Relaxed crystal structures

Li2BeSiO4 (I-4), relaxed in r2SCAN+rVV10:
{"group": "I-4", "cell": {"a": 4.3, "c": 7.525}, "sites": [["Si", "2a", 0, 0, 0], ["Be", "2c", 0, 0.5, 0.25], ["Li", "2b", 0, 0, 0.5], ["Li", "2d", 0, 0.5, 0.75], ["O", "8g", 0.1875, 0.2484, 0.1247]]}

BeTiN2 (I-42d), relaxed in r2SCAN+rVV10:
{"group": "I-42d", "cell": {"a": 4.248, "c": 8.696}, "sites": [["Be", "4a", 0, 0, 0], ["Ti", "4b", 0, 0, 0.5], ["N", "8d", 0.2267, 0.25, 0.125]]}

BeTiN2 (P-4m2), relaxed in r2SCAN+rVV10:
{"group": "P-4m2", "cell": {"a": 3.086, "c": 4.141}, "sites": [["Be", "1a", 0, 0, 0], ["Ti", "1c", 0.5, 0.5, 0.5], ["N", "2g", 0, 0.5, 0.2293]]}

Be2AlNbN4 (I-42m), relaxed in r2SCAN+rVV10:
{"group": "I-42m", "cell": {"a": 4.356, "c": 8.288}, "sites": [["Be", "4d", 0, 0.5, 0.25], ["Al", "2a", 0, 0, 0], ["Nb", "2b", 0, 0, 0.5], ["N", "8i", 0.244, 0.244, 0.1352]]}

MgBe2WN4 (I-42m), relaxed in r2SCAN+rVV10:
{"group": "I-42m", "cell": {"a": 4.436, "c": 8.252}, "sites": [["Be", "4d", 0, 0.5, 0.25], ["Mg", "2a", 0, 0, 0], ["W", "2b", 0, 0, 0.5], ["N", "8i", 0.2667, 0.2667, 0.1388]]}

LiCuBeSiO4 (I-4), relaxed in r2SCAN+rVV10:
{"group": "I-4", "cell": {"a": 4.371, "c": 7.658}, "sites": [["Si", "2a", 0, 0, 0], ["Be", "2c", 0, 0.5, 0.25], ["Li", "2b", 0, 0, 0.5], ["Cu", "2d", 0, 0.5, 0.75], ["O", "8g", 0.1734, 0.2555, 0.1216]]}

Be2(BO3)(OH) (C2), relaxed in r2SCAN+rVV10:
{"group": "C2", "cell": {"a": 7.628, "b": 4.458, "c": 5, "beta": 120.22}, "sites": [["B", "2a", 0, 0, 0], ["O", "2a", 0, 0.3071, 0], ["O", "4c", 0.159, 0.8441, 0.0132], ["Be", "4c", 0.3771, 0.0023, 0.1293], ["O", "2b", 0, 0.562, 0.5], ["H", "2b", 0, 0.7779, 0.5]]}

Be2(BO3)(OH) (C2), relaxed in r2SCAN+rVV10:
{"group": "C2", "cell": {"a": 7.61, "b": 4.381, "c": 5.23, "beta": 126.43}, "sites": [["B", "2a", 0, 0, 0], ["O", "2a", 0, 0.3126, 0], ["O", "4c", 0.1282, 0.8515, 0.9351], ["Be", "4c", 0.3832, 0.9912, 0.1337], ["O", "2b", 0, 0.4032, 0.5], ["H", "2b", 0, 0.1821, 0.5]]}

MgBeSi2N4 (I-4), relaxed in r2SCAN+rVV10:
{"group": "I-4", "cell": {"a": 4.293, "c": 8.171}, "sites": [["Si", "2a", 0, 0, 0], ["Si", "2c", 0, 0.5, 0.25], ["Be", "2b", 0, 0, 0.5], ["Mg", "2d", 0, 0.5, 0.75], ["N", "8g", 0.2158, 0.2689, 0.1162]]}

LiZnBeAlO4 (I-4), relaxed in r2SCAN+rVV10:
{"group": "I-4", "cell": {"a": 4.287, "c": 8.138}, "sites": [["Al", "2a", 0, 0, 0], ["Be", "2c", 0, 0.5, 0.25], ["Li", "2b", 0, 0, 0.5], ["Zn", "2d", 0, 0.5, 0.75], ["O", "8g", 0.2018, 0.263, 0.1287]]}

Li2BeGeO4 (Pc), relaxed in r2SCAN+rVV10:
{"group": "Pc", "cell": {"a": 4.769, "b": 5.043, "c": 7.768, "beta": 127.69}, "sites": [["Li", "2a", 0, 0.1602, 0], ["Li", "2a", 0.2497, 0.319, 0.7518], ["Be", "2a", 0.4906, 0.1766, 0.5002], ["Ge", "2a", 0.7399, 0.3243, 0.2487], ["O", "2a", 0.1301, 0.1929, 0.4822], ["O", "2a", 0.4019, 0.3075, 0.2782], ["O", "2a", 0.6099, 0.136, 0.02], ["O", "2a", 0.8101, 0.3414, 0.7207]]}
